Relaxed crystal structures

Na2TcPb (P4/mmm), relaxed in r2SCAN:
{"group": "P4/mmm", "cell": {"a": 3.264, "c": 28.429}, "sites": [["Na", "2g", 0, 0, 0.1234], ["Na", "2g", 0, 0, 0.3004], ["Na", "2h", 0.5, 0.5, 0.4137], ["Tc", "1a", 0, 0, 0], ["Tc", "2h", 0.5, 0.5, 0.0424], ["Pb", "1b", 0, 0, 0.5], ["Pb", "2h", 0.5, 0.5, 0.2133]]}

Na2TcPb (P-6m2), relaxed in r2SCAN:
{"group": "P-6m2", "cell": {"a": 5.468, "c": 77.463}, "sites": [["Tc", "1a", 0, 0, 0], ["Tc", "3j", 0.4994, 0.5006, 0], ["Tc", "2h", "1/3", "2/3", 0.0287], ["Tc", "6n", 0.8324, 0.1676, 0.0289], ["Tc", "2g", 0, 0, 0.055], ["Tc", "6n", 0.5021, 0.4979, 0.056], ["Pb", "2h", "1/3", "2/3", 0.0872], ["Pb", "2i", "2/3", "1/3", 0.0883], ["Pb", "2g", 0, 0, 0.1482], ["Pb", "2g", 0, 0, 0.1916], ["Pb", "2g", 0, 0, 0.2345], ["Pb", "2h", "1/3", "2/3", 0.2929], ["Pb", "2h", "1/3", "2/3", 0.3354], ["Pb", "2h", "1/3", "2/3", 0.3771], ["Pb", "2i", "2/3", "1/3", 0.4354], ["Pb", "2i", "2/3", "1/3", 0.476], ["Na", "2g", 0, 0, 0.1025], ["Na", "2g", 0, 0, 0.2779], ["Na", "2g", 0, 0, 0.3201], ["Na", "2g", 0, 0, 0.3647], ["Na", "2g", 0, 0, 0.4094], ["Na", "2g", 0, 0, 0.4537], ["Na", "1b", 0, 0, 0.5], ["Na", "2h", "1/3", "2/3", 0.1276], ["Na", "2h", "1/3", "2/3", 0.1669], ["Na", "2h", "1/3", "2/3", 0.2087], ["Na", "2h", "1/3", "2/3", 0.2497], ["Na", "2h", "1/3", "2/3", 0.4192], ["Na", "2h", "1/3", "2/3", 0.4594], ["Na", "1d", "1/3", "2/3", 0.5], ["Na", "2i", "2/3", "1/3", 0.132], ["Na", "2i", "2/3", "1/3", 0.1743], ["Na", "2i", "2/3", "1/3", 0.219], ["Na", "2i", "2/3", "1/3", 0.2625], ["Na", "2i", "2/3", "1/3", 0.3063], ["Na", "2i", "2/3", "1/3", 0.3506], ["Na", "2i", "2/3", "1/3", 0.3926]]}

Na2TcPb (P4/nmm), relaxed in r2SCAN:
{"group": "P4/nmm", "origin": 1, "cell": {"a": 3.922, "c": 115.924}, "sites": [["Tc", "2a", 0, 0, 0], ["Tc", "2c", 0, 0.5, 0.016], ["Tc", "2c", 0.5, 0, 0.0164], ["Tc", "4f", 0, 0, 0.0326], ["Tc", "2c", 0, 0.5, 0.0485], ["Tc", "2c", 0.5, 0, 0.0497], ["Tc", "4f", 0, 0, 0.0643], ["Pb", "2c", 0, 0.5, 0.0825], ["Na", "2c", 0.5, 0, 0.094], ["Na", "2c", 0, 0.5, 0.1121], ["Pb", "2c", 0.5, 0, 0.1268], ["Na", "2c", 0, 0.5, 0.1417], ["Na", "2c", 0.5, 0, 0.1587], ["Pb", "2c", 0, 0.5, 0.1736], ["Na", "2c", 0.5, 0, 0.1884], ["Na", "2c", 0, 0.5, 0.2056], ["Pb", "2c", 0.5, 0, 0.2207], ["Na", "2c", 0, 0.5, 0.2354], ["Na", "2c", 0.5, 0, 0.2554], ["Na", "2c", 0, 0.5, 0.2752], ["Pb", "2c", 0.5, 0, 0.29], ["Na", "2c", 0, 0.5, 0.3051], ["Na", "2c", 0.5, 0, 0.3223], ["Pb", "2c", 0, 0.5, 0.3371], ["Na", "2c", 0.5, 0, 0.352], ["Na", "2c", 0, 0.5, 0.3688], ["Pb", "2c", 0.5, 0, 0.3837], ["Na", "2c", 0, 0.5, 0.3986], ["Na", "2c", 0.5, 0, 0.4154], ["Pb", "2c", 0, 0.5, 0.4302], ["Na", "2c", 0.5, 0, 0.4451], ["Na", "2c", 0, 0.5, 0.4619], ["Pb", "2c", 0.5, 0, 0.4767], ["Na", "2c", 0, 0.5, 0.4916]]}

Na2TcPb (F-43m), relaxed in r2SCAN:
{"group": "F-43m", "cell": {"a": 7.138}, "sites": [["Pb", "4a", 0, 0, 0], ["Tc", "4c", 0.25, 0.25, 0.25], ["Na", "4b", 0.5, 0.5, 0.5], ["Na", "4d", 0.75, 0.75, 0.75]]}

Na2TcPb (F-43m), no spin, relaxed in r2SCAN:
{"group": "F-43m", "cell": {"a": 6.865}, "sites": [["Pb", "4a", 0, 0, 0], ["Tc", "4c", 0.25, 0.25, 0.25], ["Na", "4b", 0.5, 0.5, 0.5], ["Na", "4d", 0.75, 0.75, 0.75]]}

Na2TcPb (P-6m2), relaxed in r2SCAN:
{"group": "P-6m2", "cell": {"a": 5.436, "c": 78.478}, "sites": [["Tc", "1a", 0, 0, 0], ["Tc", "3j", 0.4992, 0.5008, 0], ["Tc", "2h", "1/3", "2/3", 0.029], ["Tc", "6n", 0.8335, 0.1665, 0.0285], ["Tc", "2g", 0, 0, 0.0554], ["Tc", "6n", 0.5045, 0.4955, 0.0552], ["Pb", "2h", "1/3", "2/3", 0.0852], ["Pb", "2h", "1/3", "2/3", 0.1253], ["Pb", "2h", "1/3", "2/3", 0.1674], ["Pb", "2h", "1/3", "2/3", 0.208], ["Pb", "2h", "1/3", "2/3", 0.2553], ["Pb", "2h", "1/3", "2/3", 0.2953], ["Pb", "2i", "2/3", "1/3", 0.3525], ["Pb", "2i", "2/3", "1/3", 0.3931], ["Pb", "2i", "2/3", "1/3", 0.4368], ["Pb", "2i", "2/3", "1/3", 0.479], ["Na", "2i", "2/3", "1/3", 0.0918], ["Na", "2i", "2/3", "1/3", 0.1376], ["Na", "2i", "2/3", "1/3", 0.1818], ["Na", "2i", "2/3", "1/3", 0.2245], ["Na", "2i", "2/3", "1/3", 0.2681], ["Na", "2i", "2/3", "1/3", 0.3098], ["Na", "2g", 0, 0, 0.1045], ["Na", "2g", 0, 0, 0.1499], ["Na", "2g", 0, 0, 0.1935], ["Na", "2g", 0, 0, 0.2372], ["Na", "2g", 0, 0, 0.2807], ["Na", "2g", 0, 0, 0.3242], ["Na", "2g", 0, 0, 0.3674], ["Na", "2g", 0, 0, 0.4116], ["Na", "2g", 0, 0, 0.4555], ["Na", "1b", 0, 0, 0.5], ["Na", "2h", "1/3", "2/3", 0.3371], ["Na", "2h", "1/3", "2/3", 0.3777], ["Na", "2h", "1/3", "2/3", 0.4192], ["Na", "2h", "1/3", "2/3", 0.4598], ["Na", "1d", "1/3", "2/3", 0.5]]}

Na2TcPb (P4/nmm), relaxed in r2SCAN:
{"group": "P4/nmm", "origin": 1, "cell": {"a": 4.002, "c": 13.034}, "sites": [["Tc", "2a", 0, 0, 0], ["Pb", "2c", 0, 0.5, 0.1515], ["Na", "2c", 0.5, 0, 0.2293], ["Na", "2c", 0, 0.5, 0.4111]]}

Na2TcPb (P3m1), relaxed in r2SCAN:
{"group": "P3m1", "cell": {"a": 5.474, "c": 78.435}, "sites": [["Tc", "1a", 0, 0, 0], ["Tc", "3d", 0.4997, 0.5003, 0], ["Tc", "1b", "1/3", "2/3", 0.0281], ["Tc", "3d", 0.8325, 0.1675, 0.0286], ["Tc", "1a", 0, 0, 0.0543], ["Tc", "3d", 0.5017, 0.4983, 0.0552], ["Tc", "1b", "1/3", "2/3", 0.9719], ["Tc", "3d", 0.8325, 0.1675, 0.9714], ["Tc", "1a", 0, 0, 0.9457], ["Tc", "3d", 0.5016, 0.4984, 0.9448], ["Pb", "1b", "1/3", "2/3", 0.0868], ["Pb", "1c", "2/3", "1/3", 0.0866], ["Pb", "1b", "1/3", "2/3", 0.9132], ["Pb", "1c", "2/3", "1/3", 0.9134], ["Pb", "1a", 0, 0, 0.146], ["Pb", "1a", 0, 0, 0.1844], ["Pb", "1b", "1/3", "2/3", 0.2403], ["Pb", "1b", "1/3", "2/3", 0.2803], ["Pb", "1c", "2/3", "1/3", 0.3356], ["Pb", "1c", "2/3", "1/3", 0.3735], ["Pb", "1b", "1/3", "2/3", 0.4287], ["Pb", "1b", "1/3", "2/3", 0.4687], ["Pb", "1a", 0, 0, 0.5257], ["Pb", "1a", 0, 0, 0.5658], ["Pb", "1c", "2/3", "1/3", 0.6226], ["Pb", "1c", "2/3", "1/3", 0.6627], ["Pb", "1b", "1/3", "2/3", 0.7197], ["Pb", "1b", "1/3", "2/3", 0.7598], ["Pb", "1a", 0, 0, 0.8155], ["Pb", "1a", 0, 0, 0.854], ["Na", "1a", 0, 0, 0.1028], ["Na", "1a", 0, 0, 0.2258], ["Na", "1a", 0, 0, 0.2675], ["Na", "1a", 0, 0, 0.3108], ["Na", "1a", 0, 0, 0.3544], ["Na", "1a", 0, 0, 0.398], ["Na", "1a", 0, 0, 0.4414], ["Na", "1a", 0, 0, 0.4832], ["Na", "1a", 0, 0, 0.6079], ["Na", "1a", 0, 0, 0.6492], ["Na", "1a", 0, 0, 0.6912], ["Na", "1a", 0, 0, 0.7332], ["Na", "1a", 0, 0, 0.7745], ["Na", "1a", 0, 0, 0.8972], ["Na", "1b", "1/3", "2/3", 0.1494], ["Na", "1b", "1/3", "2/3", 0.1961], ["Na", "1b", "1/3", "2/3", 0.3285], ["Na", "1b", "1/3", "2/3", 0.3795], ["Na", "1b", "1/3", "2/3", 0.5107], ["Na", "1b", "1/3", "2/3", 0.5521], ["Na", "1b", "1/3", "2/3", 0.5942], ["Na", "1b", "1/3", "2/3", 0.6361], ["Na", "1b", "1/3", "2/3", 0.6776], ["Na", "1b", "1/3", "2/3", 0.8045], ["Na", "1b", "1/3", "2/3", 0.8513], ["Na", "1c", "2/3", "1/3", 0.127], ["Na", "1c", "2/3", "1/3", 0.1687], ["Na", "1c", "2/3", "1/3", 0.2115], ["Na", "1c", "2/3", "1/3", 0.2538], ["Na", "1c", "2/3", "1/3", 0.2952], ["Na", "1c", "2/3", "1/3", 0.4138], ["Na", "1c", "2/3", "1/3", 0.4551], ["Na", "1c", "2/3", "1/3", 0.4971], ["Na", "1c", "2/3", "1/3", 0.5391], ["Na", "1c", "2/3", "1/3", 0.5805], ["Na", "1c", "2/3", "1/3", 0.7049], ["Na", "1c", "2/3", "1/3", 0.7464], ["Na", "1c", "2/3", "1/3", 0.7887], ["Na", "1c", "2/3", "1/3", 0.8314], ["Na", "1c", "2/3", "1/3", 0.8731]]}

Na2TcPb (R3m), relaxed in r2SCAN:
{"group": "R3m", "cell": {"a": 5.48, "c": 234.48}, "sites": [["Tc", "3a", 0, 0, 0], ["Tc", "9b", 0.5007, 0.4993, 0], ["Tc", "3a", 0, 0, 0.6761], ["Tc", "9b", 0.5009, 0.4991, 0.6762], ["Tc", "3a", 0, 0, 0.6572], ["Tc", "9b", 0.5009, 0.4991, 0.6571], ["Tc", "3a", 0, 0, 0.0182], ["Tc", "9b", 0.4975, 0.5025, 0.0185], ["Tc", "3a", 0, 0, 0.9818], ["Tc", "9b", 0.4975, 0.5025, 0.9815], ["Pb", "3a", 0, 0, 0.0489], ["Pb", "3a", 0, 0, 0.0625], ["Pb", "3a", 0, 0, 0.1123], ["Pb", "3a", 0, 0, 0.1257], ["Pb", "3a", 0, 0, 0.1752], ["Pb", "3a", 0, 0, 0.1886], ["Pb", "3a", 0, 0, 0.3042], ["Pb", "3a", 0, 0, 0.6954], ["Pb", "3a", 0, 0, 0.7479], ["Pb", "3a", 0, 0, 0.7605], ["Pb", "3a", 0, 0, 0.8744], ["Pb", "3a", 0, 0, 0.8877], ["Pb", "3a", 0, 0, 0.9375], ["Pb", "3a", 0, 0, 0.9511], ["Pb", "3a", 0, 0, 0.3625], ["Pb", "3a", 0, 0, 0.4774], ["Pb", "3a", 0, 0, 0.4901], ["Pb", "3a", 0, 0, 0.5728], ["Pb", "3a", 0, 0, 0.5855], ["Pb", "3a", 0, 0, 0.6379], ["Na", "3a", 0, 0, 0.0337], ["Na", "3a", 0, 0, 0.0795], ["Na", "3a", 0, 0, 0.0965], ["Na", "3a", 0, 0, 0.1415], ["Na", "3a", 0, 0, 0.1587], ["Na", "3a", 0, 0, 0.2027], ["Na", "3a", 0, 0, 0.2167], ["Na", "3a", 0, 0, 0.2312], ["Na", "3a", 0, 0, 0.2458], ["Na", "3a", 0, 0, 0.2606], ["Na", "3a", 0, 0, 0.2753], ["Na", "3a", 0, 0, 0.2895], ["Na", "3a", 0, 0, 0.7085], ["Na", "3a", 0, 0, 0.7214], ["Na", "3a", 0, 0, 0.7346], ["Na", "3a", 0, 0, 0.7741], ["Na", "3a", 0, 0, 0.788], ["Na", "3a", 0, 0, 0.8024], ["Na", "3a", 0, 0, 0.817], ["Na", "3a", 0, 0, 0.8316], ["Na", "3a", 0, 0, 0.8462], ["Na", "3a", 0, 0, 0.8602], ["Na", "3a", 0, 0, 0.9038], ["Na", "3a", 0, 0, 0.9208], ["Na", "3a", 0, 0, 0.9664], ["Na", "3a", 0, 0, 0.3771], ["Na", "3a", 0, 0, 0.3914], ["Na", "3a", 0, 0, 0.4062], ["Na", "3a", 0, 0, 0.421], ["Na", "3a", 0, 0, 0.4355], ["Na", "3a", 0, 0, 0.45], ["Na", "3a", 0, 0, 0.4639], ["Na", "3a", 0, 0, 0.5036], ["Na", "3a", 0, 0, 0.5174], ["Na", "3a", 0, 0, 0.5314], ["Na", "3a", 0, 0, 0.5455], ["Na", "3a", 0, 0, 0.5593], ["Na", "3a", 0, 0, 0.5988], ["Na", "3a", 0, 0, 0.612], ["Na", "3a", 0, 0, 0.6248]]}

Na2TcPb (R3m), relaxed in r2SCAN:
{"group": "R3m", "cell": {"a": 5.456, "c": 240.184}, "sites": [["Tc", "3a", 0, 0, 0], ["Tc", "9b", 0.4993, 0.5007, 0], ["Tc", "3a", 0, 0, 0.3428], ["Tc", "9b", 0.5001, 0.4999, 0.3426], ["Tc", "3a", 0, 0, 0.3239], ["Tc", "9b", 0.5001, 0.4999, 0.324], ["Tc", "3a", 0, 0, 0.018], ["Tc", "9b", 0.503, 0.497, 0.018], ["Tc", "3a", 0, 0, 0.982], ["Tc", "9b", 0.503, 0.497, 0.982], ["Pb", "3a", 0, 0, 0.1769], ["Pb", "3a", 0, 0, 0.1892], ["Pb", "3a", 0, 0, 0.2349], ["Pb", "3a", 0, 0, 0.2472], ["Pb", "3a", 0, 0, 0.2929], ["Pb", "3a", 0, 0, 0.3055], ["Pb", "3a", 0, 0, 0.3612], ["Pb", "3a", 0, 0, 0.3738], ["Pb", "3a", 0, 0, 0.4195], ["Pb", "3a", 0, 0, 0.4319], ["Pb", "3a", 0, 0, 0.4791], ["Pb", "3a", 0, 0, 0.492], ["Pb", "3a", 0, 0, 0.5392], ["Pb", "3a", 0, 0, 0.5516], ["Pb", "3a", 0, 0, 0.5973], ["Pb", "3a", 0, 0, 0.6096], ["Pb", "3a", 0, 0, 0.7238], ["Pb", "3a", 0, 0, 0.7361], ["Pb", "3a", 0, 0, 0.7819], ["Pb", "3a", 0, 0, 0.7942], ["Na", "3a", 0, 0, 0.0341], ["Na", "3a", 0, 0, 0.0489], ["Na", "3a", 0, 0, 0.0635], ["Na", "3a", 0, 0, 0.078], ["Na", "3a", 0, 0, 0.0924], ["Na", "3a", 0, 0, 0.1067], ["Na", "3a", 0, 0, 0.1212], ["Na", "3a", 0, 0, 0.1355], ["Na", "3a", 0, 0, 0.1499], ["Na", "3a", 0, 0, 0.1636], ["Na", "3a", 0, 0, 0.2038], ["Na", "3a", 0, 0, 0.2206], ["Na", "3a", 0, 0, 0.2612], ["Na", "3a", 0, 0, 0.2777], ["Na", "3a", 0, 0, 0.389], ["Na", "3a", 0, 0, 0.4055], ["Na", "3a", 0, 0, 0.4459], ["Na", "3a", 0, 0, 0.4627], ["Na", "3a", 0, 0, 0.5084], ["Na", "3a", 0, 0, 0.5252], ["Na", "3a", 0, 0, 0.5658], ["Na", "3a", 0, 0, 0.5826], ["Na", "3a", 0, 0, 0.6229], ["Na", "3a", 0, 0, 0.6371], ["Na", "3a", 0, 0, 0.6963], ["Na", "3a", 0, 0, 0.7105], ["Na", "3a", 0, 0, 0.7506], ["Na", "3a", 0, 0, 0.7674], ["Na", "3a", 0, 0, 0.8075], ["Na", "3a", 0, 0, 0.8212], ["Na", "3a", 0, 0, 0.8356], ["Na", "3a", 0, 0, 0.8499], ["Na", "3a", 0, 0, 0.8644], ["Na", "3a", 0, 0, 0.8788], ["Na", "3a", 0, 0, 0.8932], ["Na", "3a", 0, 0, 0.9077], ["Na", "3a", 0, 0, 0.922], ["Na", "3a", 0, 0, 0.9365], ["Na", "3a", 0, 0, 0.9511], ["Na", "3a", 0, 0, 0.9659]]}

Na2TcPb (R3m), relaxed in r2SCAN:
{"group": "R3m", "cell": {"a": 5.482, "c": 231.195}, "sites": [["Tc", "3a", 0, 0, 0], ["Tc", "9b", 0.4994, 0.5006, 0.0001], ["Tc", "3a", 0, 0, 0.3431], ["Tc", "9b", 0.4994, 0.5006, 0.343], ["Tc", "3a", 0, 0, 0.3238], ["Tc", "9b", 0.4988, 0.5012, 0.3237], ["Tc", "3a", 0, 0, 0.0184], ["Tc", "9b", 0.5021, 0.4979, 0.0188], ["Tc", "3a", 0, 0, 0.9816], ["Tc", "9b", 0.5003, 0.4997, 0.9814], ["Pb", "3a", 0, 0, 0.0942], ["Pb", "3a", 0, 0, 0.1078], ["Pb", "3a", 0, 0, 0.1928], ["Pb", "3a", 0, 0, 0.2064], ["Pb", "3a", 0, 0, 0.2907], ["Pb", "3a", 0, 0, 0.3041], ["Pb", "3a", 0, 0, 0.3627], ["Pb", "3a", 0, 0, 0.3946], ["Pb", "3a", 0, 0, 0.4081], ["Pb", "3a", 0, 0, 0.4933], ["Pb", "3a", 0, 0, 0.5069], ["Pb", "3a", 0, 0, 0.592], ["Pb", "3a", 0, 0, 0.6056], ["Pb", "3a", 0, 0, 0.6373], ["Pb", "3a", 0, 0, 0.6961], ["Pb", "3a", 0, 0, 0.7095], ["Pb", "3a", 0, 0, 0.7937], ["Pb", "3a", 0, 0, 0.8073], ["Pb", "3a", 0, 0, 0.8924], ["Pb", "3a", 0, 0, 0.9059], ["Na", "3a", 0, 0, 0.0357], ["Na", "3a", 0, 0, 0.0502], ["Na", "3a", 0, 0, 0.0653], ["Na", "3a", 0, 0, 0.0797], ["Na", "3a", 0, 0, 0.122], ["Na", "3a", 0, 0, 0.1361], ["Na", "3a", 0, 0, 0.1503], ["Na", "3a", 0, 0, 0.1645], ["Na", "3a", 0, 0, 0.1785], ["Na", "3a", 0, 0, 0.2207], ["Na", "3a", 0, 0, 0.2347], ["Na", "3a", 0, 0, 0.249], ["Na", "3a", 0, 0, 0.2632], ["Na", "3a", 0, 0, 0.2772], ["Na", "3a", 0, 0, 0.9645], ["Na", "3a", 0, 0, 0.95], ["Na", "3a", 0, 0, 0.9348], ["Na", "3a", 0, 0, 0.9205], ["Na", "3a", 0, 0, 0.8781], ["Na", "3a", 0, 0, 0.8641], ["Na", "3a", 0, 0, 0.8498], ["Na", "3a", 0, 0, 0.8356], ["Na", "3a", 0, 0, 0.8216], ["Na", "3a", 0, 0, 0.7794], ["Na", "3a", 0, 0, 0.7654], ["Na", "3a", 0, 0, 0.7512], ["Na", "3a", 0, 0, 0.7369], ["Na", "3a", 0, 0, 0.723], ["Na", "3a", 0, 0, 0.3773], ["Na", "3a", 0, 0, 0.4223], ["Na", "3a", 0, 0, 0.4364], ["Na", "3a", 0, 0, 0.4507], ["Na", "3a", 0, 0, 0.4649], ["Na", "3a", 0, 0, 0.479], ["Na", "3a", 0, 0, 0.6229], ["Na", "3a", 0, 0, 0.5778], ["Na", "3a", 0, 0, 0.5637], ["Na", "3a", 0, 0, 0.5494], ["Na", "3a", 0, 0, 0.5352], ["Na", "3a", 0, 0, 0.5211]]}

Na2TcPb (Pbcm), relaxed in r2SCAN:
{"group": "Pbcm", "cell": {"a": 60.098, "b": 6.1, "c": 5.629}, "sites": [["Na", "4d", 0.0191, 0.054, 0.25], ["Na", "4d", 0.0512, 0.5666, 0.25], ["Na", "4d", 0.1055, 0.5679, 0.25], ["Na", "4d", 0.1348, 0.0693, 0.25], ["Na", "4d", 0.1903, 0.0701, 0.25], ["Na", "4d", 0.2198, 0.5699, 0.25], ["Na", "4d", 0.2754, 0.5705, 0.25], ["Na", "4d", 0.3049, 0.0699, 0.25], ["Na", "4d", 0.3601, 0.0616, 0.25], ["Na", "4d", 0.3952, 0.5532, 0.25], ["Tc", "4c", 0.4502, 0.25, 0], ["Tc", "4c", 0.4948, 0.25, 0], ["Tc", "4c", 0.5567, 0.25, 0], ["Tc", "4d", 0.4718, 0.5423, 0.25], ["Tc", "4d", 0.4736, 0.9576, 0.25], ["Pb", "4d", 0.0769, 0.0815, 0.25], ["Pb", "4d", 0.1624, 0.5854, 0.25], ["Pb", "4d", 0.2476, 0.0857, 0.25], ["Pb", "4d", 0.333, 0.5854, 0.25], ["Pb", "4d", 0.4141, 0.0518, 0.25]]}

Na2Pb (Cmcm), relaxed in r2SCAN:
{"group": "Cmcm", "cell": {"a": 10.38, "b": 5.872, "c": 5.551}, "sites": [["Pb", "4c", 0, 0.829, 0.25], ["Na", "8g", 0.1621, 0.316, 0.25]]}
